Relaxed point defects in BaIn2O4 (Pnma)

Each is one defect in a periodic cell, named by the atoms that it adds and removes. Nearby atoms may have rearranged, and its site needn't be the most stable one. Unless it was free, the lattice is the bulk crystal's, which may come from another functional.

One O vacancy (Ba12In24O47, charge +2), loosely relaxed in r2SCAN:
83
Lattice="0 -9.9831 0 -10.1581 0 0 0 0 -11.7614" pbc="T T T"
O -8.994 -7.483 -11.593
O -8.996 -4.159 -11.598
O -8.994 -0.835 -11.592
O -5.783 -7.499 -10.856
O -5.788 -4.16 -10.917
O -5.783 -0.82 -10.857
In -4.355 -9.151 -10.492
In -0.795 -7.485 -10.502
In -4.336 -5.812 -10.505
In -0.797 -4.159 -10.503
In -4.336 -2.507 -10.504
In -0.795 -0.833 -10.502
Ba -7.687 -9.149 -9.988
Ba -7.667 -5.812 -10.014
O -2.959 -4.16 -9.955
Ba -7.668 -2.507 -10.013
O -2.985 -7.497 -9.94
O -2.985 -0.821 -9.939
O -0.205 -9.15 -9.19
O -0.203 -5.83 -9.186
O -0.204 -2.488 -9.186
O -5.268 -5.763 -8.482
O -5.268 -2.556 -8.481
O -5.377 -9.151 -8.339
Ba -2.591 -9.15 -7.689
Ba -2.578 -5.824 -7.657
O -8.046 -4.16 -7.675
Ba -2.578 -2.497 -7.656
O -8.015 -7.516 -7.604
O -8.016 -0.802 -7.607
In -5.875 -7.355 -7.272
In -5.875 -0.963 -7.273
In -9.47 -9.152 -7.167
In -9.439 -5.818 -7.163
In -9.439 -2.501 -7.164
In -5.894 -4.16 -7.133
O -0.724 -4.159 -6.753
O -0.728 -7.494 -6.742
O -0.729 -0.824 -6.742
O -3.948 -4.16 -6.056
O -4.087 -7.598 -6.044
O -4.086 -0.723 -6.044
O -6.252 -5.85 -5.731
O -6.253 -2.467 -5.73
O -9.353 -9.151 -5.013
O -9.423 -5.824 -5.003
O -9.424 -2.496 -5.004
In -0.674 -7.476 -4.589
In -4.299 -5.825 -4.626
In -0.729 -4.16 -4.6
In -4.299 -2.495 -4.625
In -0.675 -0.843 -4.589
In -4.092 -9.151 -4.517
O -2.026 -9.151 -4.057
Ba -7.573 -7.469 -4.052
O -2.128 -5.85 -4.127
Ba -7.586 -4.162 -4.101
O -2.128 -2.468 -4.128
Ba -7.573 -0.846 -4.051
O -4.896 -7.528 -3.356
O -4.896 -0.792 -3.357
O -4.886 -4.16 -3.336
O -9.915 -7.485 -2.571
O -9.964 -4.16 -2.57
O -9.915 -0.835 -2.572
O -7.177 -9.151 -1.805
Ba -2.463 -7.48 -1.757
O -7.184 -5.84 -1.822
Ba -2.495 -4.16 -1.792
O -7.184 -2.478 -1.822
Ba -2.464 -0.839 -1.757
In -5.795 -7.495 -1.267
In -9.361 -5.818 -1.254
In -5.803 -4.16 -1.303
In -9.362 -2.5 -1.254
In -5.795 -0.823 -1.267
In -9.351 -9.151 -1.244
O -4.35 -9.151 -0.89
O -4.362 -5.839 -0.901
O -4.362 -2.479 -0.901
O -1.154 -9.151 -0.162
O -1.165 -5.824 -0.163
O -1.165 -2.494 -0.162

One O vacancy (Ba12In24O47, charge +1, atomic moments summing to 0.6 μB), loosely relaxed in r2SCAN:
83
Lattice="0 -9.9831 0 -10.1581 0 0 0 0 -11.7614" pbc="T T T"
O -8.994 -7.485 -11.591
O -8.994 -4.159 -11.594
O -8.994 -0.833 -11.591
O -5.795 -7.491 -10.877
O -5.797 -4.16 -10.898
O -5.795 -0.827 -10.876
In -4.357 -9.151 -10.49
In -0.796 -7.484 -10.508
In -4.354 -5.819 -10.486
In -0.801 -4.159 -10.508
In -4.355 -2.5 -10.486
In -0.797 -0.833 -10.508
Ba -7.676 -9.15 -9.984
O -2.976 -7.489 -9.962
Ba -7.67 -5.819 -9.993
O -2.971 -4.159 -9.96
Ba -7.67 -2.5 -9.993
O -2.977 -0.831 -9.962
O -0.211 -9.15 -9.199
O -0.214 -5.824 -9.194
O -0.213 -2.493 -9.194
O -5.287 -5.808 -8.451
O -5.287 -2.512 -8.45
O -5.314 -9.152 -8.415
Ba -2.588 -9.151 -7.692
Ba -2.584 -5.825 -7.663
O -8.049 -4.16 -7.675
Ba -2.584 -2.495 -7.661
O -8.047 -7.497 -7.65
O -8.046 -0.821 -7.646
In -9.458 -9.15 -7.17
In -5.883 -7.439 -7.193
In -9.442 -5.82 -7.165
In -9.442 -2.499 -7.165
In -5.882 -0.881 -7.192
In -5.887 -4.16 -7.132
O -0.724 -4.159 -6.752
O -0.729 -7.492 -6.747
O -0.73 -0.825 -6.746
O -3.93 -4.16 -6.057
O -3.991 -7.542 -6.046
O -3.99 -0.778 -6.046
O -6.242 -5.838 -5.713
O -6.242 -2.483 -5.713
O -9.388 -9.151 -5.011
O -9.426 -5.827 -5.003
O -9.426 -2.492 -5.003
In -4.177 -9.152 -4.573
In -0.694 -7.482 -4.593
In -4.285 -5.822 -4.626
In -0.719 -4.159 -4.598
In -4.286 -2.499 -4.625
In -0.694 -0.837 -4.592
O -2.072 -9.151 -4.067
Ba -7.564 -7.487 -4.078
O -2.113 -5.836 -4.104
Ba -7.577 -4.16 -4.1
O -2.113 -2.481 -4.103
Ba -7.565 -0.831 -4.08
O -4.887 -7.507 -3.341
O -4.873 -4.161 -3.324
O -4.887 -0.813 -3.34
O -9.924 -7.486 -2.57
O -9.953 -4.16 -2.567
O -9.924 -0.832 -2.571
O -7.179 -9.151 -1.805
Ba -2.474 -7.482 -1.767
O -7.183 -5.832 -1.818
Ba -2.493 -4.159 -1.789
O -7.183 -2.486 -1.817
Ba -2.475 -0.837 -1.767
In -9.35 -9.151 -1.25
In -5.794 -7.491 -1.277
In -9.357 -5.821 -1.255
In -5.799 -4.159 -1.292
In -9.357 -2.498 -1.255
In -5.795 -0.828 -1.277
O -4.351 -9.151 -0.887
O -4.359 -5.831 -0.886
O -4.36 -2.488 -0.885
O -1.154 -9.151 -0.172
O -1.161 -5.822 -0.171
O -1.16 -2.496 -0.171

One Ba vacancy (Ba11In24O48, charge -2), loosely relaxed in r2SCAN:
83
Lattice="0 -9.9831 0 -10.1581 0 0 0 0 -11.7614" pbc="T T T"
O -9.044 -7.454 -11.63
O -8.985 -4.156 -11.572
O -9.043 -0.859 -11.629
O -5.769 -7.448 -10.917
O -5.827 -4.158 -10.871
O -5.771 -0.865 -10.916
In -0.79 -7.505 -10.51
In -4.372 -5.821 -10.49
In -0.778 -4.156 -10.508
In -4.372 -2.494 -10.489
In -0.791 -0.81 -10.511
In -4.532 -9.149 -10.433
O -2.989 -7.485 -9.978
Ba -7.678 -6.054 -9.958
O -2.979 -4.158 -9.97
Ba -7.678 -2.26 -9.957
O -2.99 -0.829 -9.978
O -0.305 -9.149 -9.182
O -0.236 -5.824 -9.192
O -0.236 -2.488 -9.192
O -5.21 -9.149 -8.367
O -5.283 -5.826 -8.427
O -5.284 -2.487 -8.426
Ba -2.573 -9.149 -7.689
Ba -2.596 -5.828 -7.689
O -8.065 -4.157 -7.659
Ba -2.596 -2.488 -7.689
O -8.051 -7.437 -7.554
O -8.052 -0.877 -7.552
In -9.376 -9.149 -7.288
In -9.449 -5.813 -7.159
In -5.894 -4.157 -7.15
In -9.45 -2.502 -7.159
In -5.892 -7.5 -7.149
In -5.893 -0.814 -7.148
O -0.724 -7.471 -6.763
O -0.724 -0.842 -6.762
O -0.74 -4.158 -6.749
O -3.91 -4.157 -6.063
O -3.914 -7.478 -6.05
O -3.915 -0.836 -6.05
O -6.228 -9.148 -5.688
O -6.228 -5.813 -5.7
O -6.228 -2.501 -5.7
O -9.427 -9.149 -5.068
O -9.442 -5.802 -4.993
O -9.443 -2.513 -4.993
In -4.272 -9.148 -4.633
In -0.7 -7.499 -4.61
In -4.274 -5.821 -4.633
In -0.721 -4.157 -4.587
In -4.275 -2.493 -4.633
In -0.701 -0.816 -4.61
O -2.103 -9.149 -4.087
Ba -7.579 -7.489 -4.12
O -2.101 -5.823 -4.081
Ba -7.562 -4.156 -4.091
O -2.102 -2.491 -4.081
Ba -7.579 -0.826 -4.12
O -4.858 -7.484 -3.321
O -4.864 -4.157 -3.328
O -4.859 -0.83 -3.321
O -9.938 -7.5 -2.576
O -9.946 -4.157 -2.553
O -9.939 -0.815 -2.577
O -7.167 -9.149 -1.879
Ba -2.485 -7.49 -1.767
O -7.18 -5.82 -1.828
Ba -2.5 -4.157 -1.784
O -7.181 -2.494 -1.828
Ba -2.485 -0.824 -1.768
In -5.804 -7.497 -1.28
In -5.815 -4.157 -1.264
In -5.805 -0.818 -1.279
In -9.284 -9.149 -1.172
In -9.359 -5.821 -1.246
In -9.36 -2.492 -1.246
O -4.361 -9.149 -0.876
O -4.355 -5.802 -0.902
O -4.356 -2.512 -0.902
O -1.16 -9.149 -0.191
O -1.184 -5.807 -0.175
O -1.185 -2.506 -0.175

One Ba vacancy (Ba11In24O48, charge -1, atomic moments summing to 0.9 μB), loosely relaxed in r2SCAN:
83
Lattice="0 -9.9831 0 -10.1581 0 0 0 0 -11.7614" pbc="T T T"
O -9.044 -7.454 -11.636
O -8.98 -4.156 -11.57
O -9.043 -0.859 -11.639
O -5.772 -7.448 -10.921
O -5.829 -4.158 -10.869
O -5.774 -0.864 -10.923
In -0.799 -7.508 -10.505
In -4.372 -5.814 -10.484
In -0.774 -4.157 -10.505
In -4.372 -2.499 -10.487
In -0.801 -0.809 -10.504
In -4.524 -9.148 -10.434
O -2.993 -7.483 -9.987
O -2.973 -4.159 -9.975
O -2.995 -0.83 -9.988
Ba -7.676 -6.042 -9.947
Ba -7.674 -2.269 -9.948
O -0.304 -9.15 -9.185
O -0.234 -5.831 -9.193
O -0.233 -2.484 -9.194
O -5.213 -9.149 -8.375
O -5.283 -5.825 -8.43
O -5.283 -2.487 -8.431
Ba -2.577 -9.15 -7.686
Ba -2.597 -5.831 -7.682
O -8.063 -4.157 -7.66
Ba -2.597 -2.486 -7.681
O -8.051 -7.436 -7.551
O -8.05 -0.879 -7.55
In -9.369 -9.15 -7.292
In -9.445 -5.811 -7.155
In -9.447 -2.503 -7.156
In -5.891 -7.501 -7.147
In -5.894 -4.155 -7.149
In -5.89 -0.814 -7.147
O -0.718 -7.474 -6.763
O -0.736 -4.159 -6.753
O -0.72 -0.839 -6.763
O -3.909 -4.157 -6.06
O -3.912 -7.478 -6.048
O -3.913 -0.836 -6.048
O -6.226 -9.149 -5.693
O -6.225 -5.813 -5.705
O -6.226 -2.501 -5.703
O -9.44 -9.149 -5.062
O -9.448 -5.805 -4.988
O -9.451 -2.51 -4.987
In -4.271 -9.149 -4.635
In -0.708 -7.495 -4.61
In -4.273 -5.82 -4.633
In -0.729 -4.157 -4.591
In -4.274 -2.494 -4.632
In -0.71 -0.82 -4.612
O -2.099 -9.149 -4.082
Ba -7.572 -7.485 -4.13
O -2.101 -5.824 -4.073
Ba -7.559 -4.157 -4.098
O -2.102 -2.489 -4.073
Ba -7.574 -0.828 -4.133
O -4.855 -7.485 -3.321
O -4.862 -4.158 -3.321
O -4.859 -0.83 -3.321
O -9.934 -7.493 -2.572
O -9.948 -4.156 -2.555
O -9.933 -0.818 -2.569
O -7.174 -9.149 -1.877
Ba -2.49 -7.494 -1.765
O -7.185 -5.821 -1.825
Ba -2.503 -4.157 -1.776
O -7.186 -2.493 -1.826
Ba -2.492 -0.823 -1.764
In -5.808 -7.496 -1.291
In -9.353 -5.81 -1.254
In -5.822 -4.156 -1.262
In -9.355 -2.505 -1.254
In -5.808 -0.819 -1.293
In -9.287 -9.146 -1.19
O -4.37 -9.15 -0.872
O -4.363 -5.805 -0.894
O -4.362 -2.508 -0.896
O -1.148 -9.149 -0.192
O -1.168 -5.814 -0.172
O -1.17 -2.502 -0.172

One In vacancy (Ba12In23O48, charge -3), loosely relaxed in r2SCAN:
83
Lattice="0 -9.9831 0 -10.1581 0 0 0 0 -11.7614" pbc="T T T"
O -9.005 -7.495 -11.583
O -9.017 -4.161 -11.614
O -9.005 -0.826 -11.584
O -5.855 -7.499 -10.871
O -5.806 -4.162 -10.909
O -5.856 -0.823 -10.871
In -0.851 -7.49 -10.576
In -0.851 -0.83 -10.575
In -4.381 -5.834 -10.49
In -0.805 -4.16 -10.522
In -4.381 -2.487 -10.489
In -4.442 -9.153 -10.414
O -2.979 -4.161 -10.058
O -3.014 -7.478 -10.017
Ba -7.672 -5.832 -9.987
Ba -7.672 -2.488 -9.986
O -3.014 -0.844 -10.016
Ba -7.952 -9.153 -9.453
O -0.391 -9.151 -9.374
O -0.233 -5.828 -9.249
O -0.232 -2.491 -9.248
O -5.235 -5.78 -8.455
O -5.236 -2.543 -8.455
O -5.241 -9.153 -8.397
O -7.863 -7.204 -7.743
Ba -2.588 -5.812 -7.704
O -8.054 -4.161 -7.671
Ba -2.588 -2.51 -7.703
O -7.863 -1.114 -7.741
Ba -2.229 -9.151 -7.563
In -9.428 -5.874 -7.158
In -9.427 -2.445 -7.158
In -5.829 -7.46 -7.141
In -5.899 -4.161 -7.134
In -5.829 -0.863 -7.141
O -0.697 -4.16 -6.764
O -0.835 -7.254 -6.675
O -0.835 -1.066 -6.676
O -3.896 -7.472 -6.057
O -3.896 -0.849 -6.056
O -3.888 -4.161 -6.045
O -6.201 -9.153 -5.717
O -6.187 -5.797 -5.675
O -6.186 -2.525 -5.675
O -9.389 -5.789 -4.963
O -9.389 -2.532 -4.963
O -9.475 -9.154 -4.779
In -4.272 -9.153 -4.663
In -0.673 -7.508 -4.613
In -4.244 -5.824 -4.629
In -0.7 -4.16 -4.616
In -4.245 -2.498 -4.628
In -0.674 -0.814 -4.613
Ba -7.594 -7.509 -4.174
Ba -7.594 -0.813 -4.175
O -2.144 -9.153 -4.073
Ba -7.551 -4.16 -4.09
O -2.093 -5.81 -4.029
O -2.094 -2.512 -4.028
O -4.875 -7.491 -3.32
O -4.84 -4.162 -3.302
O -4.876 -0.831 -3.32
O -9.945 -4.161 -2.551
O -9.958 -7.459 -2.527
O -9.958 -0.863 -2.527
O -7.192 -9.153 -1.861
Ba -2.517 -7.49 -1.827
O -7.183 -5.824 -1.798
Ba -2.488 -4.161 -1.788
O -7.184 -2.498 -1.798
Ba -2.517 -0.832 -1.827
In -5.831 -7.509 -1.271
In -9.361 -5.831 -1.257
In -5.795 -4.161 -1.295
In -9.361 -2.49 -1.258
In -5.831 -0.813 -1.27
In -9.338 -9.152 -1.246
O -4.387 -9.153 -0.852
O -4.379 -5.838 -0.887
O -4.38 -2.484 -0.886
O -1.194 -9.153 -0.3
O -1.184 -5.819 -0.21
O -1.184 -2.502 -0.209

One In vacancy (Ba12In23O48, charge -2, atomic moments summing to 0.8 μB), loosely relaxed in r2SCAN:
83
Lattice="0 -9.9831 0 -10.1581 0 0 0 0 -11.7614" pbc="T T T"
O -9.004 -7.488 -11.6
O -9.014 -4.161 -11.624
O -9.004 -0.834 -11.6
O -5.858 -7.5 -10.867
O -5.808 -4.162 -10.906
O -5.859 -0.822 -10.867
In -0.847 -7.493 -10.571
In -0.847 -0.828 -10.571
In -4.382 -5.834 -10.489
In -0.797 -4.161 -10.524
In -4.382 -2.488 -10.489
In -4.447 -9.153 -10.417
O -2.971 -4.161 -10.054
O -3.011 -7.478 -10.019
Ba -7.67 -5.836 -9.984
Ba -7.67 -2.486 -9.985
O -3.012 -0.844 -10.02
Ba -7.953 -9.151 -9.446
O -0.387 -9.152 -9.367
O -0.23 -5.831 -9.241
O -0.231 -2.489 -9.242
O -5.231 -9.153 -8.39
O -5.223 -5.781 -8.448
O -5.223 -2.541 -8.448
O -7.863 -7.213 -7.722
Ba -2.579 -5.815 -7.705
O -8.048 -4.16 -7.66
Ba -2.579 -2.506 -7.706
O -7.863 -1.105 -7.723
Ba -2.275 -9.151 -7.605
In -9.415 -5.868 -7.16
In -9.414 -2.449 -7.161
In -5.82 -7.459 -7.143
In -5.891 -4.161 -7.139
In -5.82 -0.863 -7.144
O -0.692 -4.158 -6.757
O -0.801 -7.3 -6.666
O -0.803 -1.017 -6.666
O -3.885 -7.474 -6.048
O -3.886 -4.161 -6.047
O -3.884 -0.848 -6.048
O -6.211 -9.153 -5.71
O -6.189 -5.798 -5.674
O -6.188 -2.523 -5.676
O -9.401 -5.804 -4.96
O -9.401 -2.516 -4.96
O -9.548 -9.154 -4.845
In -4.269 -9.153 -4.656
In -0.756 -7.433 -4.593
In -4.255 -5.818 -4.626
In -0.699 -4.16 -4.612
In -4.255 -2.503 -4.626
In -0.757 -0.889 -4.591
Ba -7.547 -7.476 -4.169
Ba -7.546 -0.846 -4.168
O -2.124 -9.153 -4.072
Ba -7.556 -4.16 -4.093
O -2.112 -5.786 -4.014
O -2.112 -2.535 -4.014
O -4.872 -7.491 -3.319
O -4.851 -4.161 -3.302
O -4.872 -0.831 -3.32
O -9.928 -7.505 -2.583
O -9.946 -4.161 -2.558
O -9.928 -0.819 -2.583
O -7.194 -9.154 -1.879
Ba -2.529 -7.492 -1.799
O -7.19 -5.828 -1.815
Ba -2.5 -4.161 -1.768
O -7.19 -2.494 -1.815
Ba -2.53 -0.83 -1.798
In -5.836 -7.509 -1.265
In -9.358 -5.835 -1.27
In -5.801 -4.161 -1.293
In -9.358 -2.488 -1.27
In -5.836 -0.813 -1.264
In -9.322 -9.153 -1.223
O -4.392 -9.153 -0.853
O -4.387 -5.839 -0.886
O -4.387 -2.483 -0.885
O -1.181 -9.153 -0.303
O -1.17 -5.827 -0.219
O -1.17 -2.494 -0.219

One interstitial O atom (Ba12In24O49, charge -2), loosely relaxed in r2SCAN:
85
Lattice="0 -9.9831 0 -10.1581 0 0 0 0 -11.7614" pbc="T T T"
O -8.959 -0.832 -11.7
O -9.008 -7.46 -11.64
O -9.008 -4.189 -11.64
O -5.79 -7.464 -10.927
O -5.791 -4.185 -10.927
O -5.808 -0.832 -10.927
In -0.848 -7.461 -10.57
In -0.849 -4.186 -10.57
In -4.366 -9.161 -10.489
In -4.381 -5.824 -10.511
In -4.367 -2.486 -10.49
In -0.621 -0.832 -10.338
Ba -7.68 -9.113 -10.07
Ba -7.681 -2.535 -10.068
O -3.029 -7.463 -10.02
Ba -7.684 -5.826 -9.983
O -3.03 -4.184 -10.02
O -2.986 -0.832 -9.992
O -0.199 -5.823 -9.255
O -0.474 -8.952 -9.189
O -0.474 -2.696 -9.189
O -8.99 -0.831 -8.833
O -5.332 -9.169 -8.45
O -5.306 -5.824 -8.452
O -5.333 -2.478 -8.451
Ba -2.602 -9.14 -7.678
O -8.048 -7.497 -7.702
Ba -2.56 -5.823 -7.729
O -8.047 -4.152 -7.702
Ba -2.603 -2.509 -7.679
In -9.414 -9.254 -7.243
In -9.449 -5.824 -7.193
In -9.413 -2.393 -7.243
In -5.876 -7.487 -7.139
In -5.875 -4.16 -7.139
In -5.88 -0.832 -7.066
O -0.721 -7.473 -6.775
O -0.721 -4.175 -6.775
O -7.934 -0.832 -6.669
O -0.812 -0.832 -6.743
O -3.873 -7.452 -6.077
O -3.873 -4.194 -6.077
O -3.917 -0.832 -6.045
O -6.232 -5.824 -5.712
O -6.132 -9.058 -5.646
O -6.132 -2.589 -5.647
O -9.487 -9.116 -5.008
O -9.419 -5.825 -5.024
O -9.488 -2.532 -5.009
In -4.258 -5.824 -4.655
In -4.243 -9.14 -4.617
In -0.713 -7.49 -4.637
In -0.712 -4.159 -4.638
In -4.243 -2.507 -4.617
In -0.713 -0.832 -4.612
O -2.113 -9.146 -4.063
Ba -7.579 -7.5 -4.128
O -2.087 -5.824 -4.082
Ba -7.58 -4.147 -4.129
O -2.113 -2.502 -4.063
Ba -7.573 -0.833 -4.147
O -4.835 -7.467 -3.324
O -4.835 -4.181 -3.325
O -4.839 -0.832 -3.314
O -9.948 -7.479 -2.583
O -9.948 -4.171 -2.583
O -9.956 -0.833 -2.601
O -7.173 -9.125 -1.815
Ba -2.485 -7.497 -1.821
O -7.174 -5.824 -1.843
Ba -2.487 -4.154 -1.821
O -7.172 -2.524 -1.816
Ba -2.456 -0.831 -1.71
In -9.366 -9.154 -1.296
In -5.783 -7.481 -1.318
In -9.349 -5.825 -1.296
In -5.783 -4.168 -1.318
In -9.365 -2.494 -1.296
In -5.802 -0.833 -1.326
O -4.356 -9.148 -0.892
O -4.343 -5.824 -0.919
O -4.357 -2.5 -0.892
O -1.127 -9.162 -0.192
O -1.188 -5.824 -0.23
O -1.127 -2.488 -0.194

One interstitial O atom (Ba12In24O49, charge -1, atomic moments summing to 0.9 μB), loosely relaxed in r2SCAN:
85
Lattice="0 -9.9831 0 -10.1581 0 0 0 0 -11.7614" pbc="T T T"
O -9.026 -7.466 -11.637
O -9.026 -4.182 -11.638
O -9.018 -0.833 -11.64
O -5.791 -7.465 -10.92
O -5.792 -4.184 -10.919
O -5.813 -0.832 -10.923
In -0.84 -7.474 -10.555
In -0.84 -4.174 -10.555
In -4.379 -9.154 -10.495
In -4.371 -5.824 -10.504
In -4.379 -2.494 -10.495
In -0.785 -0.832 -10.491
Ba -7.676 -9.103 -10.092
Ba -7.676 -2.546 -10.092
O -3.011 -7.478 -10
Ba -7.68 -5.825 -9.988
O -3.011 -4.169 -10
O -3.002 -0.832 -9.998
O -0.369 -9.069 -9.242
O -0.21 -5.824 -9.241
O -0.371 -2.579 -9.242
O -8.725 -0.834 -8.569
O -5.322 -9.169 -8.451
O -5.307 -5.824 -8.455
O -5.322 -2.479 -8.45
Ba -2.59 -9.142 -7.691
O -8.055 -7.502 -7.701
Ba -2.575 -5.824 -7.712
O -8.055 -4.146 -7.701
Ba -2.59 -2.505 -7.69
In -9.445 -9.191 -7.206
In -9.444 -5.823 -7.194
In -9.444 -2.456 -7.207
In -5.878 -7.489 -7.141
In -5.878 -4.159 -7.14
In -5.823 -0.832 -7.083
O -0.722 -7.482 -6.787
O -0.722 -4.166 -6.786
O -0.778 -0.831 -6.752
O -7.913 -0.828 -6.687
O -3.879 -7.463 -6.08
O -3.88 -4.184 -6.08
O -3.887 -0.832 -6.051
O -6.141 -9.078 -5.657
O -6.236 -5.824 -5.719
O -6.141 -2.569 -5.658
O -9.477 -9.118 -5.004
O -9.429 -5.824 -5.033
O -9.477 -2.53 -5.005
In -4.266 -5.824 -4.657
In -4.245 -9.137 -4.623
In -0.716 -7.486 -4.629
In -0.717 -4.161 -4.629
In -4.246 -2.511 -4.624
In -0.712 -0.832 -4.614
O -2.108 -9.147 -4.077
Ba -7.577 -7.493 -4.122
O -2.093 -5.824 -4.101
Ba -7.576 -4.154 -4.122
O -2.108 -2.501 -4.077
Ba -7.568 -0.833 -4.129
O -4.845 -7.469 -3.327
O -4.845 -4.178 -3.328
O -4.852 -0.833 -3.325
O -9.954 -7.478 -2.585
O -9.954 -4.172 -2.585
O -9.948 -0.833 -2.592
O -7.189 -9.138 -1.804
Ba -2.493 -7.487 -1.818
O -7.183 -5.824 -1.83
Ba -2.494 -4.162 -1.819
O -7.189 -2.512 -1.803
Ba -2.49 -0.833 -1.786
In -9.378 -9.15 -1.295
In -5.789 -7.48 -1.315
In -9.365 -5.825 -1.291
In -5.789 -4.169 -1.315
In -9.379 -2.499 -1.296
In -5.802 -0.833 -1.321
O -4.364 -9.149 -0.895
O -4.351 -5.824 -0.906
O -4.365 -2.5 -0.895
O -1.17 -9.156 -0.217
O -1.193 -5.824 -0.21
O -1.17 -2.493 -0.217

One interstitial Ba atom (Ba13In24O48, charge +2), loosely relaxed in r2SCAN:
85
Lattice="0 -9.9831 0 -10.1581 0 0 0 0 -11.7614" pbc="T T T"
O -8.974 -7.487 -11.493
O -9.055 -4.472 -11.323
O -9.055 -0.519 -11.322
O -5.918 -4.079 -10.973
O -5.92 -0.916 -10.973
O -5.804 -7.489 -10.858
In -4.384 -9.15 -10.465
In -4.385 -5.826 -10.464
In -0.812 -4.194 -10.486
In -4.432 -2.497 -10.535
In -0.812 -0.797 -10.485
In -0.814 -7.488 -10.445
O -3 -4.14 -10.063
O -3 -0.854 -10.063
Ba -7.628 -9.115 -9.873
O -3.013 -7.488 -9.926
Ba -7.628 -5.86 -9.873
Ba -7.59 -2.498 -9.42
O -0.231 -2.496 -9.231
O -0.26 -9.133 -9.118
O -0.26 -5.842 -9.119
O -5.265 -9.196 -8.421
O -5.265 -5.78 -8.42
O -5.24 -2.497 -8.392
Ba -2.615 -2.496 -7.755
Ba -2.592 -9.147 -7.685
Ba -2.592 -5.83 -7.685
O -8.033 -7.488 -7.608
O -8.063 -4.138 -7.448
O -8.063 -0.855 -7.449
In -9.457 -9.116 -7.166
In -9.457 -5.86 -7.167
In -5.856 -7.488 -7.121
In -5.775 -4.174 -7.041
In -9.523 -2.496 -7.019
In -5.775 -0.819 -7.041
O -0.748 -4.13 -6.776
O -0.748 -0.862 -6.777
O -0.763 -7.488 -6.728
O -3.894 -7.488 -6.069
O -3.81 -4.128 -5.995
O -3.81 -0.865 -5.995
O -6.179 -9.136 -5.698
O -6.179 -5.84 -5.697
O -6.174 -2.497 -5.679
O -9.456 -9.124 -5.036
O -9.456 -5.852 -5.036
O -9.59 -2.496 -4.792
In -0.836 -4.337 -4.707
In -0.835 -0.656 -4.708
In -4.243 -9.109 -4.624
In -0.692 -7.489 -4.567
In -4.243 -5.867 -4.624
In -4.273 -2.497 -4.543
Ba -7.558 -4.199 -4.189
Ba -7.558 -0.792 -4.188
O -2.116 -9.09 -4.056
Ba -7.568 -7.489 -4.072
O -2.116 -5.887 -4.055
O -1.984 -2.497 -3.824
O -4.881 -7.488 -3.293
O -4.72 -4.235 -3.337
O -4.72 -0.758 -3.337
O -9.935 -4.426 -2.647
O -9.933 -0.567 -2.647
O -9.921 -7.488 -2.521
In -0.252 -2.496 -2.519
O -6.71 -2.497 -2.35
O -7.192 -9.185 -1.807
Ba -2.489 -7.492 -1.768
O -7.191 -5.79 -1.807
Ba -2.566 -4.279 -1.649
Ba -2.564 -0.711 -1.648
In -5.69 -4.205 -1.396
In -5.69 -0.788 -1.396
In -5.848 -7.489 -1.26
In -9.347 -9.075 -1.147
In -9.346 -5.9 -1.147
O -4.284 -2.496 -0.902
O -4.395 -9.112 -0.84
O -4.395 -5.865 -0.84
Ba -8.289 -2.493 -0.584
O -0.986 -2.496 -0.437
O -1.198 -9.103 -0.125
O -1.198 -5.873 -0.125

One interstitial Ba atom (Ba13In24O48, charge +3, atomic moments summing to 0.9 μB), loosely relaxed in r2SCAN:
85
Lattice="0 -9.9831 0 -10.1581 0 0 0 0 -11.7614" pbc="T T T"
O -8.972 -7.491 -11.505
O -9.032 -0.544 -11.36
O -9.102 -4.538 -11.292
O -5.941 -4.074 -10.963
O -5.914 -0.916 -10.96
O -5.793 -7.489 -10.854
In -4.371 -9.149 -10.464
In -0.804 -7.495 -10.454
In -4.381 -5.831 -10.46
In -0.879 -4.175 -10.475
In -4.434 -2.49 -10.528
In -0.811 -0.802 -10.501
O -3.018 -4.139 -10.051
O -2.985 -0.854 -10.069
Ba -7.612 -9.13 -9.889
O -2.992 -7.482 -9.931
Ba -7.591 -5.879 -9.843
Ba -7.559 -2.481 -9.39
O -0.221 -2.497 -9.26
O -0.231 -9.145 -9.142
O -0.232 -5.828 -9.14
O -5.253 -9.193 -8.423
O -5.25 -5.777 -8.417
O -5.223 -2.493 -8.381
Ba -2.585 -9.144 -7.683
Ba -2.594 -5.826 -7.672
Ba -2.609 -2.489 -7.745
O -8.025 -7.484 -7.615
O -8.058 -4.135 -7.448
O -8.059 -0.853 -7.446
In -9.443 -9.117 -7.174
In -9.437 -5.852 -7.157
In -5.845 -7.488 -7.118
In -5.768 -4.17 -7.035
In -9.519 -2.494 -7.014
In -5.768 -0.812 -7.036
O -0.748 -7.477 -6.758
O -0.738 -4.131 -6.788
O -0.738 -0.86 -6.788
O -3.888 -7.485 -6.063
O -3.802 -4.127 -5.979
O -3.802 -0.855 -5.989
O -6.176 -9.132 -5.697
O -6.177 -5.836 -5.7
O -6.171 -2.491 -5.677
O -9.466 -9.117 -5.045
O -9.465 -5.852 -5.029
O -9.599 -2.497 -4.784
In -0.845 -4.338 -4.718
In -0.847 -0.648 -4.721
In -4.248 -9.108 -4.616
In -0.701 -7.487 -4.582
In -4.25 -5.861 -4.62
In -4.272 -2.481 -4.546
Ba -7.562 -4.199 -4.192
Ba -7.565 -0.783 -4.186
O -2.12 -9.085 -4.06
Ba -7.564 -7.486 -4.082
O -2.122 -5.884 -4.058
O -1.996 -2.496 -3.826
O -4.881 -7.478 -3.288
O -4.762 -4.214 -3.338
O -4.745 -0.757 -3.327
O -9.937 -4.424 -2.628
In -0.251 -2.491 -2.558
O -9.94 -0.565 -2.649
O -9.933 -7.506 -2.539
O -6.756 -2.484 -2.297
O -7.193 -9.173 -1.806
Ba -2.493 -7.491 -1.771
O -7.203 -5.78 -1.791
Ba -2.57 -4.274 -1.67
Ba -2.57 -0.719 -1.651
In -5.694 -4.206 -1.38
In -5.704 -0.779 -1.376
In -5.847 -7.485 -1.258
In -9.339 -9.083 -1.168
In -9.353 -5.94 -1.187
O -4.297 -2.501 -0.895
O -4.395 -9.11 -0.837
O -4.397 -5.857 -0.834
Ba -8.341 -2.58 -0.546
O -0.977 -2.511 -0.445
O -1.181 -9.108 -0.134
O -1.185 -5.859 -0.121
